Relaxed point defects in Ba2Sb2O7 (Imma)

Each is one defect in a periodic cell, named by the atoms that it adds and removes. Nearby atoms may have rearranged, and its site needn't be the most stable one. Unless it was free, the lattice is the bulk crystal's, which may come from another functional.

One interstitial O atom (Ba16O57Sb16, charge -2), loosely relaxed in r2SCAN:
89
Lattice="7.6884 0 7.9893 7.6884 0 -7.9893 7.6884 10.6183 0" pbc="T T T"
Sb 11.534 5.203 -7.885
O 13.01 6.526 -7.251
O 11.535 4.243 -6.259
Ba 9.64 2.529 -5.891
Sb 13.448 7.964 -5.947
O 7.606 0.962 -5.649
O 11.535 7.962 -5.154
O 16.823 9.371 -4.765
O 9.197 6.592 -4.558
O 13.872 6.591 -4.559
O 13.869 9.336 -4.56
Ba 3.847 0 -3.987
Ba 11.533 5.309 -3.989
Sb 15.384 10.611 -4.011
O 6.184 1.273 -3.379
O 9.209 1.261 -3.376
O 9.195 4.033 -3.378
O 13.873 4.034 -3.376
O 11.535 2.666 -2.747
O 7.624 6.232 -2.362
O 15.444 6.234 -2.362
O 15.434 9.694 -2.358
Sb 5.761 2.646 -1.99
Sb 9.623 2.66 -1.989
Sb 13.446 2.659 -1.989
Ba 9.55 7.959 -2.022
Ba 13.516 7.96 -2.023
Ba 17.385 7.966 -1.785
O 11.535 6.29 -1.708
O 11.533 9.63 -1.705
O 19.223 9.851 -1.523
O 7.692 2.653 -1.251
O 15.377 2.653 -1.25
O 2.343 1.23 -0.638
O 5.347 1.231 -0.639
O 10.029 4.081 -0.641
O 13.042 4.08 -0.641
O 10.011 1.365 -0.52
O 13.057 1.366 -0.52
O 5.37 3.949 -0.53
O 17.699 3.949 -0.529
Ba 7.723 0.023 -0.013
Ba 15.341 0.019 -0.016
Ba 7.659 5.289 -0.013
Ba 15.411 5.289 -0.013
Sb 11.536 5.365 -0.048
Sb 11.534 10.554 -0.044
Sb 11.535 0.107 0.105
O 9.95 6.584 0.47
O 13.121 6.584 0.472
O 9.939 9.347 0.473
O 13.129 9.347 0.472
O 17.749 6.527 0.738
O 17.751 9.398 0.733
O 20.694 9.397 0.733
O 7.634 7.964 1.185
O 15.436 7.965 1.185
O 3.845 0.81 1.638
O 11.535 4.494 1.635
O 11.534 1.059 1.734
Sb 9.584 7.961 1.887
Sb 13.485 7.963 1.887
Sb 17.31 7.964 2.043
Ba 5.74 2.525 2.098
Ba 9.639 2.777 2.092
Ba 13.429 2.775 2.092
O 11.535 7.992 2.239
O 7.775 0.964 2.342
O 7.598 4.338 2.34
O 15.469 4.34 2.339
O 9.142 6.532 3.204
O 13.927 6.536 3.207
O 13.933 9.374 3.223
O 16.889 9.337 3.429
Sb 7.697 5.313 3.976
Sb 15.372 5.313 3.975
Ba 11.534 5.569 4.011
Ba 11.534 10.335 3.998
Sb 15.373 10.61 3.979
O 6.172 1.261 4.613
O 9.197 1.272 4.613
O 9.205 4.04 4.608
O 13.863 4.041 4.607
O 11.535 7.949 4.71
O 11.534 2.647 5.242
O 15.323 9.692 5.631
Sb 9.62 2.647 6
Ba 13.374 7.967 6.206
O 11.535 6.096 6.475

One interstitial O atom (Ba16O57Sb16, charge -1, atomic moments summing to 0.9 μB), loosely relaxed in r2SCAN:
89
Lattice="7.6884 0 7.9893 7.6884 0 -7.9893 7.6884 10.6183 0" pbc="T T T"
Sb 11.534 5.25 -7.926
O 13.022 6.549 -7.3
O 11.535 4.299 -6.292
Sb 13.444 7.962 -5.962
Ba 9.629 2.581 -5.925
O 7.633 0.953 -5.645
O 11.535 7.962 -5.178
O 16.839 9.363 -4.705
O 9.199 6.589 -4.575
O 13.87 6.588 -4.576
O 13.868 9.337 -4.575
Ba 3.846 0.002 -3.987
Ba 11.534 5.307 -3.987
Sb 15.375 10.615 -4.002
O 6.18 1.274 -3.378
O 9.2 1.265 -3.379
O 6.181 4.039 -3.382
O 9.2 4.031 -3.378
O 13.869 4.032 -3.378
O 11.534 2.655 -2.751
O 15.409 6.231 -2.351
O 7.661 6.231 -2.35
O 15.403 9.693 -2.349
Sb 5.763 2.652 -1.991
Sb 9.619 2.655 -1.99
Sb 13.45 2.655 -1.99
Ba 9.582 7.96 -2.007
Ba 13.484 7.96 -2.008
Ba 17.311 7.965 -1.845
O 11.534 6.267 -1.681
O 11.533 9.656 -1.679
O 19.224 9.767 -1.564
O 7.69 2.653 -1.243
O 15.378 2.653 -1.243
O 2.342 1.249 -0.625
O 5.349 1.248 -0.626
O 10.02 1.322 -0.559
O 13.05 1.322 -0.559
O 5.361 3.988 -0.563
O 17.707 3.988 -0.562
O 10.029 4.06 -0.626
O 13.04 4.06 -0.625
Ba 7.71 0.022 -0.006
Ba 15.358 0.019 -0.008
Ba 7.671 5.288 -0.008
Sb 11.534 5.341 -0.024
Ba 15.398 5.287 -0.006
Sb 11.534 10.583 -0.023
Sb 11.535 0.058 0.064
O 9.979 6.586 0.53
O 13.09 6.587 0.531
O 9.976 9.341 0.532
O 13.092 9.341 0.531
O 17.736 6.55 0.69
O 17.737 9.375 0.689
O 20.709 9.375 0.689
O 7.646 7.963 1.198
O 15.424 7.964 1.197
O 3.846 0.861 1.646
O 11.534 4.446 1.645
O 11.534 1.005 1.7
Sb 9.565 7.963 1.929
Sb 13.504 7.963 1.929
Sb 17.313 7.963 2.028
Ba 5.751 2.579 2.064
Ba 9.632 2.726 2.062
Ba 13.437 2.727 2.062
O 7.747 0.954 2.344
O 7.632 4.352 2.342
O 15.437 4.353 2.343
O 11.534 7.971 2.432
O 9.154 6.554 3.276
O 13.915 6.555 3.277
O 13.918 9.364 3.283
O 16.889 9.337 3.414
Sb 7.688 5.308 3.985
Sb 15.381 5.309 3.986
Ba 11.535 5.424 4.005
Ba 11.535 10.492 4.003
Sb 15.382 10.615 3.987
O 11.535 7.959 4.524
O 6.181 1.266 4.61
O 9.2 1.274 4.612
O 9.199 4.039 4.607
O 11.534 2.654 5.239
O 15.353 9.694 5.641
Sb 9.618 2.652 5.999
Ba 13.449 7.965 6.144
O 11.535 6.163 6.426
